Relaxed structures: Ag3Sn with Au on 4 of 18 Ag sites and Pb on 1 of 6 Sn sites

The cell and atoms relaxed within their starting symmetry. The learned potential PET-MAD chose the sites of any additives.

The crystal (Ag14Au4PbSn5), relaxed in r2SCAN:
24
Lattice="7.1629 -0.0395 0.0738 3.2528 6.9429 -0.0044 0.6662 1.531 9.1881" pbc="T T T"
Ag 4.535 5.045 0.299
Ag 2.284 3.144 0.538
Sn 6.488 2.813 1.135
Ag 4.157 0.976 1.206
Ag 1.328 0.652 1.753
Sn 9.325 5.79 2.125
Au 6.455 5.383 2.519
Ag 4.14 3.608 2.756
Ag 8.511 3.248 3.404
Au 6.315 1.346 3.662
Pb 3.337 1.031 4.144
Ag 4.182 6.139 4.307
Ag 8.525 5.746 4.984
Sn 6.107 3.956 5.078
Au 3.263 3.684 5.653
Ag 0.93 1.821 5.867
Ag 5.314 1.38 6.504
Au 6.256 6.413 6.747
Sn 3.361 6.188 7.163
Ag 8.141 4.283 7.492
Ag 5.271 3.955 7.984
Sn 2.929 2.092 8.075
Ag 7.162 1.803 8.74
Ag 8.161 6.83 8.964
